Relaxed structures: I-42d AgInSe2(110) on Pn-3m Cu2O(110)

1 cell of AgInSe2(110) on 2 of Cu2O(110), with [1-1-1] along [1-11]; the film is strained by +1.8% and −2.2% in the plane and −0.2% along its normal. The learned potential PET-MAD placed the film on the substrate, for up to three pairs of terminations. DFT then relaxed up to 6 Å on each side of the interface, with the rest of the substrate held and the rest of the film rigid, and the same atoms of each slab alone.

The interface (11 Ag, 64 Cu, 11 In, 32 O and 22 Se atoms), relaxed in r2SCAN+rVV10:
140
Lattice="4.2398 5.996 0 -4.2398 5.996 0 0 0 60.48" pbc="T T F"
Cu 1.817 3.002 7.267
Cu 1.818 8.998 7.267
O 0.049 3.002 7.92
O -1.995 6.001 7.949
O 2.245 6.001 7.949
O 0.049 8.998 7.92
Cu -0.877 1.411 8.078
Cu -0.875 4.595 8.082
Cu -0.877 7.407 8.078
Cu -0.875 10.591 8.082
Cu -3.097 6.001 9.396
Cu 1.143 6.001 9.396
Cu 0.923 2.997 9.583
Cu 0.923 8.993 9.583
Cu -1 1.518 10.939
Cu -0.996 4.486 10.934
O -4.189 6.001 10.896
O 0.05 6.001 10.896
Cu -1 7.514 10.939
Cu -0.996 10.482 10.934
O -2.087 3.004 10.963
O -2.087 9 10.963
Cu 1.06 2.998 12.418
Cu -3.18 5.996 12.418
Cu 1.06 5.996 12.418
Cu 1.06 8.994 12.418
Cu -1.06 1.499 13.917
O 0 2.998 13.917
Cu -1.06 4.497 13.917
Cu 3.18 4.497 13.917
O -2.12 5.996 13.917
O 2.12 5.996 13.917
Cu -1.06 7.495 13.917
O 0 8.994 13.917
Cu 1.06 2.998 15.416
Cu -3.18 5.996 15.416
Cu 1.06 5.996 15.416
Cu 1.06 8.994 15.416
O 0 0 16.915
Cu -1.06 1.499 16.915
O -2.12 2.998 16.915
O 2.12 2.998 16.915
Cu -1.06 4.497 16.915
Cu 3.18 4.497 16.915
O 0 5.996 16.915
Cu -1.06 7.495 16.915
Cu 1.06 2.998 18.414
Cu -3.18 5.996 18.414
Cu 1.06 5.996 18.414
Cu 1.06 8.994 18.414
Cu -1.06 1.499 19.913
O 0 2.998 19.913
Cu -1.06 4.497 19.913
Cu 3.18 4.497 19.913
O -2.12 5.996 19.913
O 2.12 5.996 19.913
Cu -1.06 7.495 19.913
O 0 8.994 19.913
Cu 1.06 2.998 21.412
Cu -3.18 5.996 21.412
Cu 1.06 5.996 21.412
Cu 1.06 8.994 21.412
O 0 0 22.911
Cu -1.06 1.499 22.911
O -2.12 2.998 22.911
O 2.12 2.998 22.911
Cu -1.06 4.497 22.911
Cu 3.18 4.497 22.911
O 0 5.996 22.911
Cu -1.06 7.495 22.911
Cu 1.06 2.998 24.41
Cu -3.18 5.996 24.41
Cu 1.06 5.996 24.41
Cu 1.06 8.994 24.41
O -2.054 6 25.85
Cu -1.023 7.51 25.844
Cu -1.026 1.48 25.874
O 0.052 2.976 25.935
Cu -1.005 4.484 25.886
O 2.127 5.984 25.893
O 0.024 9.007 25.925
Cu -1.07 10.475 25.911
Cu -3.244 5.931 27.241
Cu 0.922 6.091 27.282
Cu 1.09 8.965 27.427
Cu 0.834 2.963 27.608
Cu -1.166 4.524 28.624
O 4.045 5.803 28.617
O -0.263 6.181 28.694
Cu 3.066 7.374 28.659
Cu 2.882 4.311 28.789
O 2.141 8.929 28.913
Cu -1.452 7.546 29.002
O 1.61 2.939 29.287
Cu 1.155 6.132 29.927
Cu -3.143 5.529 29.955
Ag 0.341 8.914 30.528
In 0.645 3.656 31.138
Se 2.595 5.299 31.474
Se -1.817 4.7 31.605
Se 0.274 1.968 33.093
Se 0.154 8.258 33.19
In -1.802 6.578 33.403
Ag 2.175 6.728 33.654
Ag 0.227 3.388 35.262
In 0.27 9.641 35.429
Se -1.813 5.091 35.522
Se 2.326 5.05 35.589
Se 0.219 2.175 37.636
Ag -1.889 6.632 37.623
In 2.356 6.65 37.617
Se 0.249 8.165 37.592
In 0.239 3.649 39.778
Se -1.866 5.167 39.806
Se 2.339 5.173 39.757
Ag 0.233 9.636 39.773
Se 0.249 2.169 41.917
Ag 2.351 6.632 41.948
In -1.884 6.65 41.942
Se 0.219 8.171 41.962
Ag 0.233 3.64 44.098
Se -1.9 5.173 44.082
Se 2.374 5.167 44.131
In 0.239 9.645 44.103
Se 0.249 8.165 46.242
Se 0.219 2.175 46.287
Ag -1.889 6.632 46.273
In 2.356 6.65 46.267
In 0.208 3.641 48.424
Se 2.327 5.164 48.43
Ag 0.243 9.643 48.42
Se -1.858 5.202 48.455
Se 0.191 2.041 50.476
In -1.788 6.749 50.569
Se 0.411 8.119 50.58
Ag 2.397 6.226 50.866
Ag 0.445 4.075 52.046
In 0.15 10.176 52.105
Se -1.851 5.289 52.697
Se 2.414 5.178 53.244

The strained slab of I-42d AgInSe2(110) alone (11 Ag, 11 In and 22 Se atoms), relaxed in r2SCAN+rVV10:
44
Lattice="4.2398 5.996 0 -4.2398 5.996 0 0 0 35.84" pbc="T T F"
Se 2.291 5.123 6.61
Se -1.92 5.238 7.172
In 0.317 4.113 7.74
Ag 0.024 10.044 7.816
Ag 2.313 6.17 8.976
Se 0.063 2.066 9.275
In -1.968 6.698 9.294
Se 0.28 8.011 9.383
Ag 0.229 3.605 11.419
Se 2.387 5.134 11.434
Se -1.909 5.166 11.412
In 0.263 9.602 11.44
Se 0.206 2.138 13.614
Ag -1.902 6.595 13.601
In 2.343 6.613 13.595
Se 0.236 8.128 13.57
Se 2.326 5.136 15.735
In 0.226 3.611 15.756
Se -1.879 5.13 15.784
Ag 0.22 9.599 15.751
Se 0.236 2.132 17.895
In -1.897 6.613 17.92
Ag 2.337 6.595 17.926
Se 0.206 8.134 17.939
Ag 0.22 3.603 20.076
Se -1.914 5.136 20.06
Se 2.36 5.13 20.109
In 0.226 9.607 20.081
In 2.343 6.613 22.245
Se 0.236 8.128 22.22
Se 0.206 2.138 22.265
Ag -1.902 6.595 22.251
In 0.195 3.604 24.402
Se 2.313 5.127 24.408
Se -1.871 5.165 24.432
Ag 0.23 9.606 24.398
Se 0.178 2.004 26.454
In -1.801 6.712 26.547
Se 0.398 8.082 26.558
Ag 2.384 6.189 26.844
Ag 0.432 4.038 28.024
In 0.136 10.139 28.083
Se -1.865 5.252 28.674
Se 2.401 5.141 29.222
